Relaxed structures from a DFT study of a free-standing (0001) film of 6 cation layers cut from wurtzite (P63mc) ZnO; bare, faces named by its polarization as cut

They can include metastable forms, forms that only their symmetry keeps from distorting, and reference structures, such as a clean host or a free molecule. Many lattices were held, and may come from another functional. Learned potentials proposed many of the starting structures, and made any amorphous part.

A film (6 O and 6 Zn atoms), relaxed in r2SCAN+rVV10:
12
Lattice="3.2307 0 0 1.6153 2.7978 0 0 0 26.1" pbc="T T F"
Zn 1.593 0.924 7.049
O 3.208 1.857 6.998
O 1.601 0.933 9.429
Zn 3.216 1.865 9.417
Zn 1.608 0.936 11.844
O 3.223 1.868 11.841
O 1.612 0.933 14.258
Zn 3.227 1.866 14.255
Zn 1.614 0.934 16.683
O 3.229 1.867 16.67
O 1.612 0.937 19.102
Zn 3.227 1.869 19.052

A film (6 O and 6 Zn atoms), relaxed in r2SCAN+rVV10:
12
Lattice="3.2307 0 0 1.6153 2.7978 0 0 0 26.1" pbc="T T F"
O 3.21 1.893 7.016
Zn 1.594 0.96 7.069
O 1.598 0.956 9.443
Zn 3.214 1.889 9.433
O 3.225 1.873 11.846
Zn 1.61 0.941 11.85
Zn 3.234 1.864 14.249
O 1.619 0.931 14.253
Zn 1.631 0.914 16.666
O 3.246 1.847 16.657
Zn 3.251 1.84 19.031
O 1.636 0.908 19.084
